Relaxed structures: Fm-3m Ag(100) on C2/m NbSb2(20-1)

16 cells of Ag(100) on 5 of NbSb2(20-1), with [012] along [132]; the film is strained by +0.2% and +0.0% in the plane and −0.2% along its normal. The learned potential PET-MAD placed the film on the substrate, for up to three pairs of terminations. DFT then relaxed up to 6 Å on each side of the interface, with the rest of the substrate held and the rest of the film rigid, and the same atoms of each slab alone.

The interface (Ag96Nb30Sb60), relaxed in r2SCAN+rVV10:
186
Lattice="-5.4868 -7.3045 0 12.8024 -7.3045 0 0 0 40.32" pbc="T T F"
Sb -3.663 -8.088 7.383
Sb -0.005 -8.088 7.383
Sb 3.653 -8.088 7.383
Sb 7.311 -8.088 7.383
Sb 10.968 -8.088 7.383
Sb 3.653 -12.195 7.633
Sb 7.311 -12.195 7.633
Sb -1.833 -4.89 7.633
Sb 1.825 -4.891 7.633
Sb 5.482 -4.89 7.633
Nb 1.821 -10.085 8.453
Nb 5.479 -10.085 8.453
Nb 9.137 -10.085 8.453
Nb -0.007 -2.781 8.453
Nb 3.651 -2.781 8.453
Nb 7.311 -14.484 9.55
Nb -1.833 -7.18 9.55
Nb 1.824 -7.18 9.55
Nb 5.482 -7.18 9.55
Nb 9.14 -7.18 9.55
Sb 5.481 -12.398 10.098
Sb -3.664 -5.094 10.098
Sb -0.006 -5.094 10.098
Sb 3.652 -5.094 10.098
Sb 7.309 -5.094 10.098
Sb -0.004 -9.25 10.483
Sb 3.654 -9.25 10.483
Sb 7.312 -9.25 10.483
Sb 10.97 -9.25 10.483
Sb 1.825 -1.945 10.483
Sb -1.829 -7.352 12.458
Sb 1.829 -7.352 12.458
Sb 5.487 -7.352 12.458
Sb 9.145 -7.352 12.458
Sb 0 -0.048 12.458
Sb 5.487 -11.511 12.779
Sb 9.145 -11.511 12.779
Sb 0 -4.207 12.779
Sb 3.658 -4.207 12.779
Sb 7.316 -4.207 12.779
Nb 0 -9.428 13.413
Nb 3.658 -9.428 13.413
Nb 7.316 -9.428 13.413
Nb 10.973 -9.428 13.413
Nb 1.829 -2.124 13.413
Nb -3.658 -6.495 14.567
Nb 0 -6.495 14.567
Nb 3.658 -6.495 14.567
Nb 7.316 -6.495 14.567
Nb 10.973 -6.495 14.567
Sb 3.658 -11.717 15.201
Sb 7.316 -11.717 15.201
Sb -1.829 -4.412 15.201
Sb 1.829 -4.412 15.201
Sb 5.487 -4.412 15.201
Sb -1.829 -8.571 15.522
Sb 1.829 -8.571 15.522
Sb 5.487 -8.571 15.522
Sb 9.145 -8.571 15.522
Sb 0 -1.267 15.522
Sb -3.655 -6.671 17.501
Sb 0.008 -6.682 17.518
Sb 3.65 -6.685 17.517
Sb 7.308 -6.687 17.514
Sb 10.963 -6.689 17.499
Sb 7.314 -10.86 17.899
Sb 3.653 -10.847 17.889
Sb 1.805 -3.556 17.896
Sb -1.864 -3.541 17.891
Sb 5.47 -3.544 17.885
Nb -1.839 -8.759 18.47
Nb 1.83 -8.772 18.479
Nb 5.5 -8.767 18.503
Nb 9.123 -8.771 18.499
Nb -0.003 -1.454 18.456
Nb 7.304 -13.157 19.581
Nb 9.144 -5.853 19.58
Nb -1.835 -5.831 19.592
Nb 1.815 -5.834 19.627
Nb 5.467 -5.819 19.587
Sb 1.839 -11.108 20.397
Sb 5.491 -11.116 20.379
Sb -0.021 -3.746 20.375
Sb 3.661 -3.749 20.387
Sb 9.153 -11.114 20.513
Sb -0.015 -7.905 20.506
Sb 3.657 -7.853 20.499
Sb 10.957 -7.875 20.503
Sb -3.663 -7.844 20.489
Sb 7.299 -7.804 20.594
Ag 7.264 -12.058 22.65
Ag 9.203 -6.565 22.707
Ag -2.751 -5.696 22.692
Ag 6.417 -5.665 22.688
Ag -1.734 -2.921 22.713
Ag 8.232 -9.353 22.793
Ag -0.901 -9.342 22.834
Ag 5.419 -8.419 22.822
Ag -0.014 -6.489 22.842
Ag 4.477 -11.151 22.9
Ag 3.719 -4.799 22.914
Ag 1.052 -3.857 22.899
Ag 1.811 -10.185 22.971
Ag 11.993 -7.464 22.956
Ag 2.678 -7.433 22.99
Ag 1.866 -1.148 23.074
Ag 9.157 -11.131 24.797
Ag 6.406 -10.243 24.849
Ag 10.069 -8.42 24.839
Ag 7.341 -7.509 24.826
Ag 5.493 -12.958 24.885
Ag 3.668 -9.315 24.937
Ag 0.881 -8.39 24.946
Ag -1.802 -7.435 24.915
Ag 4.642 -6.573 24.918
Ag -4.563 -6.489 24.904
Ag 8.228 -4.819 24.886
Ag -0.941 -4.734 24.857
Ag 5.517 -3.868 24.926
Ag -0.003 -2.047 24.931
Ag 1.825 -5.652 24.954
Ag 2.816 -2.939 24.966
Ag 8.243 -9.319 26.917
Ag 11.896 -7.485 26.943
Ag 9.165 -6.603 26.943
Ag -1.835 -2.919 26.943
Ag 1.837 -1.074 26.941
Ag 7.327 -12.027 26.955
Ag 4.586 -11.154 26.953
Ag 1.847 -10.242 26.955
Ag -0.899 -9.306 26.979
Ag 5.516 -8.416 26.951
Ag 2.763 -7.494 26.965
Ag 0.002 -6.556 26.978
Ag 6.438 -5.684 26.97
Ag -2.743 -5.631 26.953
Ag 3.68 -4.762 26.985
Ag 0.919 -3.827 26.971
Ag 5.501 -12.966 29.023
Ag 9.158 -11.139 29.023
Ag 6.415 -10.226 29.023
Ag 3.672 -9.313 29.023
Ag 0.928 -8.4 29.023
Ag 10.073 -8.4 29.023
Ag -1.815 -7.487 29.023
Ag 7.329 -7.487 29.023
Ag -4.559 -6.574 29.023
Ag 4.586 -6.574 29.023
Ag 1.843 -5.661 29.023
Ag -0.901 -4.748 29.023
Ag 8.244 -4.748 29.023
Ag 5.5 -3.835 29.023
Ag 2.757 -2.922 29.023
Ag 0.014 -2.009 29.023
Ag 7.326 -12.054 31.066
Ag 4.583 -11.141 31.066
Ag 1.84 -10.228 31.066
Ag -0.904 -9.315 31.066
Ag 8.241 -9.315 31.066
Ag 5.497 -8.402 31.066
Ag 2.754 -7.489 31.066
Ag 11.899 -7.489 31.066
Ag 0.011 -6.576 31.066
Ag 9.155 -6.576 31.066
Ag -2.733 -5.663 31.066
Ag 6.412 -5.663 31.066
Ag 3.668 -4.75 31.066
Ag 0.925 -3.837 31.066
Ag -1.818 -2.923 31.066
Ag 1.84 -1.097 31.066
Ag 5.497 -12.966 33.071
Ag 9.155 -11.139 33.071
Ag 6.412 -10.226 33.071
Ag 3.668 -9.313 33.071
Ag 0.925 -8.4 33.071
Ag 10.069 -8.4 33.071
Ag -1.819 -7.487 33.071
Ag 7.326 -7.487 33.071
Ag -4.562 -6.574 33.071
Ag 4.583 -6.574 33.071
Ag 1.839 -5.661 33.071
Ag -0.904 -4.748 33.071
Ag 8.24 -4.748 33.071
Ag 5.497 -3.835 33.071
Ag 2.754 -2.922 33.071
Ag 0.01 -2.009 33.071

The strained slab of Fm-3m Ag(100) alone (Ag96), relaxed in r2SCAN+rVV10:
96
Lattice="-5.4868 -7.3045 0 12.8024 -7.3045 0 0 0 24" pbc="T T F"
Ag 7.33 -12.043 6.936
Ag 4.587 -11.13 6.936
Ag 1.843 -10.216 6.936
Ag -0.9 -9.303 6.936
Ag 8.244 -9.303 6.936
Ag 5.501 -8.39 6.936
Ag 2.758 -7.477 6.936
Ag 11.902 -7.477 6.936
Ag 0.014 -6.564 6.936
Ag 9.159 -6.564 6.936
Ag -2.729 -5.651 6.936
Ag 6.415 -5.651 6.936
Ag 3.672 -4.738 6.936
Ag 0.929 -3.825 6.936
Ag -1.815 -2.912 6.936
Ag 1.843 -1.086 6.936
Ag 5.501 -12.957 8.941
Ag 9.159 -11.131 8.941
Ag 6.416 -10.218 8.941
Ag 3.672 -9.305 8.941
Ag 0.929 -8.392 8.941
Ag 10.074 -8.392 8.941
Ag -1.814 -7.478 8.941
Ag 7.33 -7.479 8.941
Ag -4.558 -6.565 8.941
Ag 4.587 -6.565 8.941
Ag 1.844 -5.652 8.941
Ag -0.9 -4.739 8.941
Ag 8.245 -4.739 8.941
Ag 5.501 -3.826 8.941
Ag 2.758 -2.913 8.941
Ag 0.015 -2 8.941
Ag 7.332 -12.044 10.984
Ag 4.588 -11.131 10.984
Ag 1.845 -10.218 10.984
Ag -0.899 -9.305 10.984
Ag 8.246 -9.305 10.984
Ag 5.503 -8.392 10.984
Ag 2.759 -7.479 10.984
Ag 11.904 -7.479 10.984
Ag 0.016 -6.566 10.984
Ag 9.161 -6.566 10.984
Ag -2.728 -5.653 10.984
Ag 6.417 -5.653 10.984
Ag 3.674 -4.74 10.984
Ag 0.93 -3.827 10.984
Ag -1.813 -2.914 10.984
Ag 1.845 -1.088 10.984
Ag 5.504 -12.958 13.016
Ag 9.162 -11.132 13.016
Ag 6.418 -10.219 13.016
Ag 3.675 -9.305 13.016
Ag 0.932 -8.392 13.016
Ag 10.076 -8.392 13.016
Ag -1.812 -7.479 13.016
Ag 7.333 -7.479 13.016
Ag -4.555 -6.566 13.016
Ag 4.589 -6.566 13.016
Ag 1.846 -5.653 13.016
Ag -0.897 -4.74 13.016
Ag 8.247 -4.74 13.016
Ag 5.504 -3.827 13.016
Ag 2.761 -2.914 13.016
Ag 0.017 -2.001 13.016
Ag 7.33 -12.046 15.06
Ag 4.586 -11.133 15.06
Ag 1.843 -10.22 15.06
Ag -0.9 -9.307 15.06
Ag 8.244 -9.307 15.06
Ag 5.501 -8.394 15.06
Ag 2.758 -7.481 15.06
Ag 11.902 -7.481 15.06
Ag 0.014 -6.568 15.06
Ag 9.159 -6.568 15.06
Ag -2.729 -5.655 15.06
Ag 6.415 -5.655 15.06
Ag 3.672 -4.742 15.06
Ag 0.929 -3.828 15.06
Ag -1.815 -2.915 15.06
Ag 1.843 -1.089 15.06
Ag 5.5 -12.958 17.064
Ag 9.158 -11.132 17.064
Ag 6.415 -10.218 17.064
Ag 3.671 -9.305 17.064
Ag 0.928 -8.392 17.064
Ag 10.073 -8.392 17.064
Ag -1.815 -7.479 17.064
Ag 7.329 -7.479 17.064
Ag -4.559 -6.566 17.064
Ag 4.586 -6.566 17.064
Ag 1.843 -5.653 17.064
Ag -0.901 -4.74 17.064
Ag 8.244 -4.74 17.064
Ag 5.5 -3.827 17.064
Ag 2.757 -2.914 17.064
Ag 0.014 -2.001 17.064
